Relaxed point defects in Ga3PtNi2 (Cmmm)

Each is one defect in a periodic cell, named by the atoms that it adds and removes. Nearby atoms may have rearranged, and its site needn't be the most stable one. Unless it was free, the lattice is the bulk crystal's, which may come from another functional.

One interstitial H atom (Ga6HNi4Pt2), relaxed in r2SCAN with the lattice free:
13
Lattice="-5.0694 0 0 7.6041 -4.4835 -4.0123 -7.6041 -4.4835 4.0123" pbc="T T T"
Pt 5.012 -4.483 -3.963
Ga -0.057 -6.106 -1.965
Ga -0.057 -2.86 -1.965
Ni -3.859 -6.725 0.041
Ni -1.325 -6.725 0.041
Pt -5.127 -4.483 0.033
Ni -3.859 -2.241 0.041
Ni -1.325 -2.241 0.041
Ga -2.592 -4.483 0.342
Ga -5.127 -6.173 2.047
H -7.661 -4.483 2.047
Ga -5.127 -2.793 2.047
Ga -7.662 -4.483 3.752
